Relaxed structures: C2/m CuAl(001) on Fm-3m Pd(111)

4 cells of CuAl(001) on 15 of Pd(111), with [010] along [10-1]; the film is strained by +1.8% and +0.0% in the plane and −0.4% along its normal. The learned potential PET-MAD placed the film on the substrate, for up to three pairs of terminations. DFT then relaxed up to 6 Å on each side of the interface, with the rest of the substrate held and the rest of the film rigid, and the same atoms of each slab alone.

The interface (60 Al, 60 Cu and 90 Pd atoms), relaxed in r2SCAN+rVV10:
210
Lattice="-8.2673 0 0 4.1336 -11.9328 0 0 0 43.2" pbc="T T F"
Pd -2.753 -11.138 7.396
Pd 0.003 -11.138 7.396
Pd 2.758 -11.138 7.396
Pd -4.131 -8.751 7.396
Pd -1.375 -8.751 7.396
Pd 1.381 -8.751 7.396
Pd -5.509 -6.365 7.396
Pd -2.753 -6.365 7.396
Pd 0.003 -6.365 7.396
Pd -6.887 -3.978 7.396
Pd -4.131 -3.978 7.396
Pd -1.375 -3.978 7.396
Pd -5.509 -1.592 7.396
Pd -2.753 -1.592 7.396
Pd 0.003 -1.592 7.396
Pd -4.133 -10.345 9.651
Pd -1.377 -10.345 9.651
Pd 1.379 -10.345 9.651
Pd -2.755 -7.958 9.651
Pd 0.001 -7.958 9.651
Pd 2.757 -7.958 9.651
Pd -4.133 -5.572 9.651
Pd -1.377 -5.572 9.651
Pd 1.379 -5.572 9.651
Pd -5.511 -3.185 9.651
Pd -2.755 -3.185 9.651
Pd 0.001 -3.185 9.651
Pd -6.888 -0.799 9.651
Pd -4.133 -0.799 9.651
Pd -1.377 -0.799 9.651
Pd -2.756 -9.546 11.878
Pd 0 -9.546 11.878
Pd 2.756 -9.546 11.878
Pd -4.134 -7.16 11.878
Pd -1.378 -7.16 11.878
Pd 1.378 -7.16 11.878
Pd -5.511 -4.773 11.878
Pd -2.756 -4.773 11.878
Pd 0 -4.773 11.878
Pd -6.889 -2.387 11.878
Pd -4.134 -2.387 11.878
Pd -1.378 -2.387 11.878
Pd -5.511 0 11.878
Pd -2.756 0 11.878
Pd 0 0 11.878
Pd -2.749 -11.111 14.107
Pd -4.139 -8.742 14.102
Pd -1.356 -8.743 14.101
Pd -5.496 -6.363 14.095
Pd 0.001 -6.364 14.096
Pd -2.748 -6.339 14.071
Pd -6.883 -3.955 14.105
Pd -4.114 -3.939 14.11
Pd -1.384 -3.938 14.11
Pd -5.491 -1.559 14.113
Pd -0.005 -1.559 14.114
Pd 0.022 -11.125 14.155
Pd 2.749 -11.125 14.155
Pd 1.386 -8.752 14.152
Pd -2.748 -1.566 14.168
Pd -2.743 -7.925 16.263
Pd 1.393 -5.616 16.283
Pd -4.098 -5.529 16.302
Pd -1.386 -5.531 16.3
Pd -5.465 -3.175 16.336
Pd -0.02 -3.177 16.334
Pd -6.873 -0.803 16.311
Pd -4.128 -10.334 16.356
Pd -1.356 -10.332 16.357
Pd -5.498 -7.979 16.399
Pd 0.015 -7.979 16.4
Pd 1.392 -10.353 16.502
Pd -2.743 -3.135 16.482
Pd -4.109 -0.794 16.453
Pd -1.373 -0.794 16.451
Pd -2.743 -9.413 18.539
Pd -4.063 -7.064 18.537
Pd -1.419 -7.068 18.536
Pd -5.553 -4.873 18.519
Pd 0.068 -4.876 18.514
Pd -6.877 -2.506 18.529
Pd -4.039 -11.93 18.599
Pd -1.443 -11.93 18.599
Pd 1.393 -7.31 18.735
Pd -2.742 -4.64 18.726
Pd -0.08 -9.574 18.829
Pd 2.864 -9.572 18.827
Pd -2.739 -0.034 18.845
Pd -4.231 -2.377 18.904
Pd -1.253 -2.378 18.892
Al -2.738 -10.574 20.568
Al 1.394 -10.273 20.634
Al -4.956 -7.731 20.576
Al -0.519 -7.734 20.573
Al -4.613 -4.298 20.558
Al -0.868 -4.286 20.551
Al -6.867 -1.404 20.59
Cu -2.737 -6.148 20.716
Cu 1.393 -5.846 20.725
Al -2.736 -1.702 20.714
Cu -4.646 -0.028 20.852
Cu -0.829 -0.029 20.853
Cu -2.744 -8.236 21.918
Cu -6.87 -3.738 21.855
Cu -4.8 -9.805 21.994
Cu -0.675 -9.805 21.997
Cu -4.816 -2.202 21.989
Cu -0.664 -2.201 21.992
Cu 1.391 -8.119 22.074
Cu -2.736 -3.914 22.12
Al -2.74 -6.155 23.238
Al 1.397 -6.043 23.224
Al -4.801 -0.141 23.288
Al -0.677 -0.14 23.288
Al -2.74 -10.068 23.417
Al 1.395 -10.087 23.418
Al -4.854 -4.112 23.401
Al -0.623 -4.114 23.399
Al -4.811 -8 23.631
Al -0.665 -7.999 23.632
Al -6.869 -2.054 23.628
Al -2.737 -2.031 23.654
Cu -2.74 -11.919 24.905
Cu 1.393 -11.907 24.934
Cu -0.678 -10.268 24.949
Cu 3.464 -10.268 24.949
Cu -4.806 -5.946 24.91
Cu -0.675 -5.946 24.91
Cu -2.74 -4.312 24.911
Cu 1.393 -4.319 24.971
Cu -4.806 -8.108 26.229
Cu -0.673 -8.108 26.229
Al -2.739 -6.686 26.201
Al 1.395 -6.686 26.201
Cu -6.873 -2.142 26.229
Cu -2.739 -2.142 26.229
Al -4.806 -0.719 26.201
Al -0.672 -0.719 26.201
Al -2.74 -9.529 26.257
Al 1.394 -9.529 26.257
Al -4.807 -3.563 26.257
Al -0.673 -3.563 26.257
Cu -2.739 -11.864 27.493
Cu 1.394 -11.864 27.493
Cu -4.806 -5.898 27.493
Cu -0.672 -5.898 27.493
Cu -0.674 -10.259 27.562
Cu 3.46 -10.259 27.562
Cu -2.741 -4.293 27.562
Cu 1.393 -4.293 27.562
Al -4.805 -8.156 28.804
Al -0.671 -8.156 28.804
Al -6.872 -2.19 28.804
Al -2.738 -2.19 28.804
Al -2.739 -6.155 29.022
Al 1.395 -6.155 29.022
Al -4.806 -0.189 29.022
Al -0.672 -0.189 29.022
Al -2.741 -10.126 29.242
Al 1.392 -10.126 29.242
Al -4.808 -4.16 29.242
Al -0.674 -4.16 29.242
Cu -2.739 -8.021 30.481
Cu 1.395 -8.021 30.481
Cu -4.806 -2.054 30.481
Cu -0.672 -2.054 30.481
Cu -4.807 -6.415 30.552
Cu -0.673 -6.415 30.552
Cu -6.873 -0.449 30.552
Cu -2.74 -0.449 30.552
Al -0.673 -11.604 31.844
Al 3.461 -11.604 31.844
Cu -2.742 -10.183 31.804
Cu 1.392 -10.183 31.804
Al -4.806 -8.762 31.799
Al -0.672 -8.762 31.799
Al -2.74 -5.638 31.844
Al 1.394 -5.638 31.844
Cu -4.809 -4.217 31.804
Cu -0.675 -4.217 31.804
Al -6.873 -2.796 31.799
Al -2.739 -2.796 31.799
Cu -4.809 -6.408 33.046
Cu -0.675 -6.408 33.046
Cu -6.875 -0.442 33.046
Cu -2.742 -0.442 33.046
Cu -2.74 -8.02 33.066
Cu 1.393 -8.02 33.066
Cu -4.807 -2.053 33.066
Cu -0.674 -2.053 33.066
Al -2.743 -10.334 34.395
Al 1.391 -10.334 34.395
Al -4.809 -4.367 34.395
Al -0.676 -4.367 34.395
Al -4.806 -8.015 34.763
Al -0.672 -8.015 34.763
Al -2.742 -6.222 34.773
Al 1.392 -6.222 34.773
Al -6.872 -2.049 34.763
Al -2.739 -2.049 34.763
Al -4.809 -0.255 34.773
Al -0.675 -0.255 34.773
Cu -0.675 -10.068 35.836
Cu 3.459 -10.068 35.836
Cu -2.742 -4.101 35.836
Cu 1.392 -4.101 35.836
Cu -2.739 -8.474 35.886
Cu 1.395 -8.474 35.886
Cu -4.806 -2.508 35.886
Cu -0.672 -2.508 35.886

The strained slab of C2/m CuAl(001) alone (60 Al and 60 Cu atoms), relaxed in r2SCAN+rVV10:
120
Lattice="-8.2673 0 0 4.1336 -11.9328 0 0 0 28.8" pbc="T T F"
Cu -2.736 -5.971 6.846
Cu 1.398 -5.971 6.846
Cu -4.803 -0.005 6.846
Cu -0.669 -0.005 6.845
Al -2.734 -10.563 6.857
Al 1.4 -10.563 6.857
Al -4.8 -4.596 6.858
Al -0.667 -4.596 6.857
Al -4.804 -7.319 7.023
Al -0.67 -7.319 7.024
Al -6.871 -1.353 7.024
Al -2.737 -1.353 7.024
Cu -4.8 -9.745 7.95
Cu -0.667 -9.745 7.951
Cu -2.736 -8.193 7.996
Cu 1.397 -8.193 7.996
Cu -6.867 -3.779 7.951
Cu -2.734 -3.78 7.953
Cu -4.803 -2.227 7.996
Cu -0.67 -2.227 7.996
Al -2.74 -6.097 9.318
Al 1.395 -6.097 9.318
Al -4.806 -0.13 9.318
Al -0.672 -0.13 9.318
Al -2.733 -10.027 9.549
Al 1.401 -10.027 9.549
Al -4.8 -4.06 9.549
Al -0.666 -4.061 9.549
Al -4.811 -8.054 9.783
Al -0.677 -8.054 9.783
Al -6.878 -2.087 9.783
Al -2.743 -2.087 9.784
Cu -2.737 -11.916 11.007
Cu 1.397 -11.915 11.007
Cu -0.666 -10.305 11.036
Cu 3.467 -10.305 11.036
Cu -4.804 -5.949 11.007
Cu -0.67 -5.949 11.007
Cu -2.733 -4.338 11.036
Cu 1.4 -4.338 11.036
Al -2.734 -9.533 12.344
Al 1.4 -9.533 12.344
Cu -4.8 -8.111 12.316
Cu -0.666 -8.111 12.316
Al -2.733 -6.689 12.288
Al 1.401 -6.689 12.288
Al -4.8 -3.566 12.344
Al -0.667 -3.566 12.344
Cu -6.867 -2.145 12.316
Cu -2.733 -2.145 12.316
Al -4.799 -0.723 12.288
Al -0.666 -0.723 12.288
Cu -2.733 -11.868 13.58
Cu 1.401 -11.868 13.58
Cu -0.668 -10.263 13.65
Cu 3.466 -10.263 13.65
Cu -4.8 -5.901 13.58
Cu -0.666 -5.901 13.58
Cu -2.735 -4.296 13.65
Cu 1.399 -4.296 13.65
Al -4.798 -8.159 14.891
Al -0.665 -8.159 14.891
Al -6.865 -2.193 14.891
Al -2.732 -2.193 14.891
Al -2.732 -6.159 15.11
Al 1.401 -6.159 15.11
Al -4.799 -0.193 15.11
Al -0.665 -0.193 15.11
Al -2.735 -10.129 15.329
Al 1.399 -10.129 15.329
Al -4.802 -4.163 15.329
Al -0.668 -4.163 15.329
Cu -2.733 -8.024 16.568
Cu 1.401 -8.024 16.568
Cu -4.8 -6.419 16.639
Cu -0.667 -6.419 16.639
Cu -4.8 -2.058 16.568
Cu -0.666 -2.058 16.568
Cu -6.867 -0.452 16.639
Cu -2.733 -0.452 16.639
Al -0.667 -11.607 17.931
Al 3.467 -11.607 17.931
Cu -2.735 -10.186 17.891
Cu 1.398 -10.186 17.891
Al -4.8 -8.765 17.886
Al -0.666 -8.765 17.886
Al -2.733 -5.641 17.931
Al 1.4 -5.641 17.931
Cu -4.802 -4.22 17.891
Cu -0.669 -4.22 17.891
Al -6.866 -2.799 17.886
Al -2.733 -2.799 17.886
Cu -4.802 -6.412 19.133
Cu -0.669 -6.412 19.133
Cu -6.869 -0.446 19.133
Cu -2.735 -0.446 19.133
Cu -2.734 -8.023 19.154
Cu 1.4 -8.023 19.154
Cu -4.801 -2.057 19.154
Cu -0.667 -2.057 19.154
Al -2.736 -10.337 20.482
Al 1.397 -10.337 20.482
Al -4.803 -4.37 20.482
Al -0.67 -4.37 20.482
Al -4.799 -8.019 20.85
Al -0.666 -8.019 20.85
Al -6.866 -2.052 20.85
Al -2.732 -2.052 20.85
Al -2.736 -6.225 20.86
Al 1.398 -6.225 20.86
Al -4.803 -0.259 20.86
Al -0.669 -0.259 20.86
Cu -0.669 -10.071 21.923
Cu 3.465 -10.071 21.923
Cu -2.735 -4.105 21.923
Cu 1.398 -4.105 21.923
Cu -2.733 -8.478 21.973
Cu 1.401 -8.478 21.973
Cu -4.8 -2.511 21.973
Cu -0.666 -2.511 21.973

The interface (60 Al, 60 Cu and 90 Pd atoms), relaxed in r2SCAN+rVV10:
210
Lattice="-8.2673 0 0 4.1336 -11.9328 0 0 0 43.2" pbc="T T F"
Pd -2.753 -11.138 7.505
Pd 0.003 -11.138 7.505
Pd 2.758 -11.138 7.505
Pd -4.131 -8.751 7.505
Pd -1.375 -8.751 7.505
Pd 1.381 -8.751 7.505
Pd -5.509 -6.365 7.505
Pd -2.753 -6.365 7.505
Pd 0.003 -6.365 7.505
Pd -6.887 -3.978 7.505
Pd -4.131 -3.978 7.505
Pd -1.375 -3.978 7.505
Pd -5.509 -1.592 7.505
Pd -2.753 -1.592 7.505
Pd 0.003 -1.592 7.505
Pd -4.133 -10.345 9.76
Pd -1.377 -10.345 9.76
Pd 1.379 -10.345 9.76
Pd -2.755 -7.958 9.76
Pd 0.001 -7.958 9.76
Pd 2.757 -7.958 9.76
Pd -4.133 -5.572 9.76
Pd -1.377 -5.572 9.76
Pd 1.379 -5.572 9.76
Pd -5.511 -3.185 9.76
Pd -2.755 -3.185 9.76
Pd 0.001 -3.185 9.76
Pd -6.888 -0.799 9.76
Pd -4.133 -0.799 9.76
Pd -1.377 -0.799 9.76
Pd -2.756 -9.546 11.988
Pd 0 -9.546 11.988
Pd 2.756 -9.546 11.988
Pd -4.134 -7.16 11.988
Pd -1.378 -7.16 11.988
Pd 1.378 -7.16 11.988
Pd -5.511 -4.773 11.988
Pd -2.756 -4.773 11.988
Pd 0 -4.773 11.988
Pd -6.889 -2.387 11.988
Pd -4.134 -2.387 11.988
Pd -1.378 -2.387 11.988
Pd -5.511 0 11.988
Pd -2.756 0 11.988
Pd 0 0 11.988
Pd -2.742 -11.142 14.225
Pd 0.01 -11.15 14.22
Pd 2.771 -11.149 14.219
Pd -4.127 -8.751 14.203
Pd -1.36 -8.752 14.204
Pd 1.391 -8.748 14.203
Pd -5.487 -6.356 14.207
Pd 0 -6.356 14.207
Pd -2.743 -6.338 14.196
Pd -6.877 -3.956 14.201
Pd -4.117 -3.937 14.226
Pd -1.371 -3.936 14.224
Pd -5.505 -1.556 14.279
Pd -2.745 -1.557 14.302
Pd 0.014 -1.555 14.28
Pd -4.094 -10.371 16.43
Pd -1.371 -10.37 16.435
Pd 1.4 -10.388 16.404
Pd -2.735 -7.929 16.385
Pd 1.4 -5.628 16.385
Pd -4.078 -5.539 16.442
Pd -1.383 -5.541 16.441
Pd 0.046 -7.978 16.453
Pd 2.755 -7.972 16.455
Pd -5.508 -3.155 16.454
Pd -2.729 -3.166 16.533
Pd 0.045 -3.155 16.452
Pd -6.868 -0.75 16.645
Pd -4.124 -0.749 16.647
Pd -1.346 -0.749 16.641
Pd 0.02 -9.731 18.573
Pd 2.787 -9.725 18.564
Pd -2.733 -9.482 18.585
Pd -4.156 -7.15 18.635
Pd -1.295 -7.155 18.631
Pd -5.531 -4.866 18.566
Pd 0.072 -4.868 18.565
Pd -4.181 -2.454 18.733
Pd -1.276 -2.445 18.731
Pd -6.865 -2.364 18.799
Pd 1.407 -7.401 19.195
Pd -2.723 -4.853 19.151
Pd -2.732 -0.171 19.164
Pd -4.08 -11.896 19.328
Pd -1.379 -11.906 19.328
Cu 1.415 -9.965 20.639
Cu -4.815 -8.538 20.631
Cu -0.622 -8.531 20.636
Al -2.721 -7.276 20.608
Al 1.41 -5.419 20.596
Cu -4.698 -4.083 20.698
Cu -0.745 -4.077 20.697
Cu -2.723 -2.63 20.739
Cu -2.715 -9.873 20.917
Cu -6.854 -3.072 21.138
Al -4.858 -1.609 21.076
Al -0.58 -1.607 21.07
Al -0.635 -10.854 21.66
Al 3.47 -10.852 21.668
Cu -4.779 -6.325 21.806
Cu -0.659 -6.325 21.805
Cu -6.85 -0.362 21.814
Cu -2.715 -0.356 21.825
Al 1.417 -7.788 21.891
Al -2.719 -4.884 21.886
Cu 1.419 -10.133 23.103
Cu -4.724 -8.499 23.091
Cu -0.713 -8.5 23.091
Cu -4.82 -4.125 23.104
Cu -0.605 -4.128 23.101
Cu -2.718 -2.49 23.123
Cu -2.713 -10.186 23.237
Cu -6.852 -2.433 23.288
Al -4.757 -6.397 24.331
Al -0.668 -6.397 24.332
Al -6.846 -0.421 24.414
Al -2.712 -0.442 24.36
Al 1.421 -4.462 24.48
Al -0.63 -10.369 24.557
Al 3.471 -10.367 24.559
Al -2.714 -4.34 24.594
Al -2.717 -8.3 24.751
Al 1.42 -8.333 24.772
Al -4.788 -2.349 24.77
Al -0.644 -2.349 24.769
Cu -2.712 -6.251 26.023
Cu 1.422 -6.251 26.023
Cu -4.779 -0.285 26.023
Cu -0.645 -0.285 26.023
Cu -2.713 -10.612 26.094
Cu 1.421 -10.612 26.094
Cu -4.779 -4.645 26.094
Cu -0.646 -4.645 26.094
Al -4.779 -6.979 27.329
Al -0.645 -6.979 27.329
Al -6.845 -1.013 27.329
Al -2.712 -1.013 27.329
Al -4.779 -9.823 27.386
Al -0.646 -9.823 27.386
Cu -2.712 -8.402 27.358
Cu 1.422 -8.402 27.358
Al -6.846 -3.857 27.386
Al -2.713 -3.857 27.386
Cu -4.779 -2.436 27.358
Cu -0.645 -2.436 27.358
Cu -2.712 -6.192 28.622
Cu 1.422 -6.192 28.622
Cu -4.779 -0.226 28.622
Cu -0.645 -0.226 28.622
Cu -2.714 -10.553 28.691
Cu 1.42 -10.553 28.691
Cu -4.78 -4.587 28.691
Cu -0.647 -4.587 28.691
Al -2.711 -8.45 29.933
Al 1.423 -8.45 29.933
Al -4.778 -2.484 29.933
Al -0.644 -2.484 29.933
Al -4.778 -6.449 30.151
Al -0.645 -6.449 30.151
Al -6.845 -0.483 30.151
Al -2.711 -0.483 30.151
Al -0.647 -10.42 30.371
Al 3.486 -10.42 30.371
Al -2.714 -4.454 30.371
Al 1.42 -4.454 30.371
Cu -4.779 -8.32 31.61
Cu -0.645 -8.32 31.61
Cu -2.714 -6.705 31.634
Cu 1.419 -6.705 31.634
Cu -6.846 -2.353 31.61
Cu -2.712 -2.353 31.61
Cu -4.781 -0.739 31.634
Cu -0.647 -0.739 31.634
Al -2.714 -11.925 32.937
Al 1.42 -11.925 32.937
Cu -0.649 -10.493 32.897
Cu 3.484 -10.493 32.897
Al -2.712 -9.054 32.891
Al 1.422 -9.054 32.891
Al -4.78 -5.959 32.937
Al -0.647 -5.959 32.937
Cu -2.716 -4.527 32.897
Cu 1.417 -4.527 32.897
Al -4.778 -3.087 32.891
Al -0.645 -3.087 32.891
Cu -4.778 -8.308 34.232
Cu -0.644 -8.308 34.232
Cu -6.845 -2.342 34.232
Cu -2.711 -2.342 34.232
Cu -2.713 -6.705 34.265
Cu 1.42 -6.705 34.265
Cu -4.78 -0.739 34.265
Cu -0.646 -0.739 34.265
Al -0.648 -10.487 35.48
Al 3.485 -10.487 35.48
Al -2.715 -4.52 35.48
Al 1.419 -4.52 35.48
Al -2.713 -8.701 35.749
Al 1.42 -8.701 35.749
Al -4.78 -2.734 35.749
Al -0.647 -2.734 35.749
Al -4.782 -6.329 35.764
Al -0.649 -6.329 35.764
Al -6.849 -0.363 35.764
Al -2.716 -0.363 35.764

The strained slab of C2/m CuAl(001) alone (60 Al and 60 Cu atoms), relaxed in r2SCAN+rVV10:
120
Lattice="-8.2673 0 0 4.1336 -11.9328 0 0 0 28.8" pbc="T T F"
Cu -2.706 -9.965 6.833
Cu 1.428 -9.965 6.833
Cu -4.773 -3.998 6.833
Cu -0.639 -3.998 6.833
Cu -4.775 -8.629 6.851
Cu -0.641 -8.629 6.851
Cu -6.841 -2.662 6.851
Cu -2.708 -2.662 6.851
Al -0.641 -10.895 7.845
Al 3.493 -10.895 7.845
Al -2.708 -4.929 7.844
Al 1.426 -4.929 7.845
Al -2.708 -7.726 7.89
Al 1.425 -7.726 7.891
Al -4.775 -1.76 7.891
Al -0.642 -1.76 7.89
Cu -4.774 -6.317 8.022
Cu -0.641 -6.317 8.022
Cu -6.841 -0.351 8.022
Cu -2.707 -0.351 8.022
Cu -2.703 -10.127 9.319
Cu 1.43 -10.127 9.319
Cu -4.779 -8.468 9.335
Cu -0.646 -8.468 9.335
Cu -4.77 -4.16 9.319
Cu -0.636 -4.16 9.319
Cu -6.846 -2.502 9.335
Cu -2.712 -2.502 9.335
Al -4.777 -6.401 10.563
Al -0.643 -6.402 10.563
Al -6.843 -0.435 10.563
Al -2.71 -0.435 10.563
Al -0.636 -10.389 10.721
Al 3.497 -10.389 10.721
Al -2.703 -4.423 10.721
Al 1.431 -4.423 10.721
Al -2.716 -8.321 10.948
Al 1.417 -8.321 10.948
Al -4.783 -2.355 10.948
Al -0.65 -2.354 10.948
Cu -2.705 -6.254 12.207
Cu 1.429 -6.254 12.207
Cu -4.771 -0.288 12.207
Cu -0.638 -0.288 12.207
Cu -2.705 -10.615 12.278
Cu 1.428 -10.615 12.278
Cu -4.772 -4.649 12.278
Cu -0.639 -4.649 12.278
Cu -2.705 -8.405 13.543
Cu 1.429 -8.405 13.543
Al -4.771 -6.983 13.514
Al -0.638 -6.983 13.514
Cu -4.772 -2.439 13.543
Cu -0.638 -2.439 13.543
Al -6.838 -1.017 13.514
Al -2.704 -1.017 13.514
Al -4.772 -9.827 13.571
Al -0.639 -9.827 13.571
Al -6.839 -3.861 13.571
Al -2.706 -3.861 13.571
Cu -2.705 -6.195 14.806
Cu 1.429 -6.195 14.806
Cu -4.772 -0.229 14.806
Cu -0.638 -0.229 14.806
Cu -2.706 -10.557 14.876
Cu 1.427 -10.557 14.876
Cu -4.773 -4.59 14.876
Cu -0.64 -4.59 14.876
Al -2.704 -8.454 16.118
Al 1.43 -8.454 16.118
Al -4.77 -2.487 16.118
Al -0.637 -2.487 16.118
Al -4.771 -6.453 16.336
Al -0.637 -6.453 16.336
Al -6.838 -0.487 16.336
Al -2.704 -0.487 16.336
Al -0.64 -10.423 16.556
Al 3.494 -10.423 16.556
Al -2.707 -4.457 16.556
Al 1.427 -4.457 16.556
Cu -4.772 -8.323 17.795
Cu -0.638 -8.323 17.795
Cu -2.707 -6.709 17.819
Cu 1.427 -6.709 17.819
Cu -6.838 -2.357 17.795
Cu -2.705 -2.357 17.795
Cu -4.774 -0.743 17.819
Cu -0.64 -0.743 17.819
Al -2.706 -11.929 19.121
Al 1.427 -11.929 19.121
Cu -0.642 -10.497 19.082
Cu 3.491 -10.497 19.082
Al -2.704 -9.057 19.076
Al 1.429 -9.057 19.076
Al -4.773 -5.963 19.121
Al -0.64 -5.963 19.121
Cu -2.709 -4.53 19.082
Cu 1.425 -4.53 19.082
Al -4.771 -3.091 19.076
Al -0.638 -3.091 19.076
Cu -4.771 -8.312 20.416
Cu -0.637 -8.312 20.416
Cu -2.706 -6.709 20.45
Cu 1.428 -6.709 20.45
Cu -6.838 -2.345 20.416
Cu -2.704 -2.345 20.416
Cu -4.773 -0.742 20.45
Cu -0.639 -0.742 20.45
Al -0.641 -10.49 21.664
Al 3.493 -10.49 21.664
Al -2.708 -4.524 21.664
Al 1.426 -4.524 21.664
Al -2.706 -8.704 21.933
Al 1.427 -8.704 21.933
Al -4.775 -6.332 21.948
Al -0.642 -6.332 21.948
Al -4.773 -2.738 21.933
Al -0.639 -2.738 21.933
Al -6.842 -0.366 21.948
Al -2.708 -0.366 21.948
